Relaxed structures from a DFT study of the aqueous cleavage of the Si-Si bond of SiF-Si under the dimer of a nine-atom cage cut from Si(100) and capped with H (a cluster model of silicon) by OH⁻; 3 further explicit waters

They can include metastable forms and fragments. Learned potentials proposed many of the starting structures.

The reactants' complex (1 F, 20 H, 4 O and 9 Si atoms, charge -1, singlet), relaxed in B3LYP-D4 in a continuum of water:
34
pbc="F F F"
F 0.001 1.503 -2.032
Si 0.174 0.92 -0.491
Si 1.685 -0.879 -0.376
Si 2.324 -0.687 1.88
Si 2.948 1.578 1.914
Si 1.035 2.581 0.98
Si -0.536 2.655 2.731
Si -1.309 0.436 2.728
Si 0.458 -1.018 3.274
Si -1.866 0.228 0.451
O -1.519 -3.586 -1.635
O -1.526 -1.814 -3.543
O 0.791 -0.689 -4.01
O -2.655 0.523 -3.204
H 2.867 -0.644 -1.249
H 1.068 -2.184 -0.725
H 3.422 -1.621 2.253
H 4.147 1.784 1.056
H 3.24 2.102 3.275
H 1.28 3.884 0.306
H 0.086 3.075 4.016
H -1.658 3.582 2.42
H -2.469 0.203 3.632
H -0.006 -2.428 3.15
H 0.858 -0.793 4.69
H -2.269 -1.138 0.037
H -2.956 1.189 0.128
H -0.711 -3.408 -1.132
H -1.844 -2.216 -4.365
H -1.514 -2.895 -2.385
H -0.104 -1.138 -3.839
H 0.699 0.187 -3.607
H -2.233 -0.391 -3.342
H -1.907 1.099 -2.986

The products' complex (1 F, 20 H, 4 O and 9 Si atoms, charge -1, singlet), relaxed in B3LYP-D4 in a continuum of water:
34
pbc="F F F"
F -0.155 3.624 0.839
Si -0.293 2.003 0.497
Si 1.223 1.027 2.064
Si 3.14 0.48 0.807
Si 3.054 1.941 -1.035
Si 0.78 1.844 -1.618
Si 0.449 -0.23 -2.659
Si 0.967 -2.029 -1.238
Si 2.975 -1.693 -0.062
Si -0.805 -2.449 0.24
O -2.834 0.379 2.709
O -1.807 1.541 0.584
O -3.345 0.39 -1.204
O -4.586 -0.952 0.935
H 1.603 2.021 3.11
H 0.682 -0.171 2.761
H 4.403 0.602 1.589
H 3.967 1.511 -2.13
H 3.439 3.323 -0.633
H 0.384 2.937 -2.555
H 1.309 -0.318 -3.873
H -0.965 -0.377 -3.11
H 1.121 -3.255 -2.076
H 3.07 -2.702 1.031
H 4.118 -1.933 -0.99
H -1.03 -1.304 1.149
H -2.054 -2.708 -0.523
H -2.169 -0.255 3.014
H -2.402 0.84 1.925
H -4.027 -0.553 1.638
H -2.701 0.836 -0.573
H -2.799 -0.156 -1.788
H -4.211 -0.564 0.112
H -0.501 -3.651 1.063

An intermediate (1 F, 20 H, 4 O and 9 Si atoms, charge -1, singlet), relaxed in B3LYP-D4 in a continuum of water:
34
pbc="F F F"
F -1.996 1.44 0.665
Si -0.361 1.177 -0.142
Si -1.435 1.275 -2.251
Si -1.599 -1.006 -2.826
Si -2.112 -2.007 -0.767
Si -0.475 -1.077 0.643
Si 1.481 -2.277 0.152
Si 2.115 -1.257 -1.863
Si 0.515 -1.779 -3.497
Si 1.872 0.982 -1.181
O 0.21 2.498 0.792
O 0.129 0.497 4.374
O 1.973 1.69 2.739
O -2.239 1.643 3.391
H -2.807 1.866 -2.255
H -0.655 2.001 -3.296
H -2.606 -1.286 -3.893
H -2.09 -3.497 -0.829
H -3.483 -1.604 -0.335
H -0.882 -1.207 2.073
H 2.541 -2.059 1.18
H 1.251 -3.748 0.065
H 3.47 -1.678 -2.332
H 0.465 -3.25 -3.743
H 0.888 -1.139 -4.792
H 2.144 1.891 -2.343
H 3.028 1.219 -0.253
H -1.413 1.236 3.737
H 0.097 -0.43 4.091
H 0.829 0.908 3.807
H 2.403 2.463 3.134
H 1.404 2.051 2.015
H -0.488 2.915 1.323
H -2.171 1.548 2.418

An intermediate (1 F, 20 H, 4 O and 9 Si atoms, charge -1, singlet), relaxed in B3LYP-D4 in a continuum of water:
34
pbc="F F F"
F 1.751 1.96 -2.633
Si 1.048 1.116 -1.404
Si -0.102 2.749 -0.124
Si -2.362 2.37 -0.672
Si -2.266 1.312 -2.772
Si -0.556 -0.263 -2.434
Si -1.366 -1.91 -0.969
Si -2.038 -1.093 1.133
Si -3.352 0.826 0.79
Si -0.185 -0.65 2.546
O 2.724 -2.395 -0.401
O 2.816 0.643 1.844
O 2.269 0.311 -0.668
O 4.081 -1.835 1.943
H 0.169 2.685 1.334
H 0.316 4.092 -0.622
H -3.13 3.648 -0.713
H -3.566 0.682 -3.13
H -1.904 2.268 -3.857
H -0.038 -0.85 -3.703
H -2.481 -2.599 -1.686
H -0.294 -2.937 -0.792
H -3.035 -2.121 1.593
H -4.696 0.496 0.226
H -3.604 1.504 2.097
H 0.043 -2.121 2.894
H -1.044 -0.316 3.765
H 2.524 0.523 0.293
H 3.356 -0.173 1.977
H 1.897 0.365 2.13
H 2.485 -1.458 -0.587
H 1.876 -2.841 -0.252
H 5.029 -1.859 1.743
H 3.635 -2.126 1.11
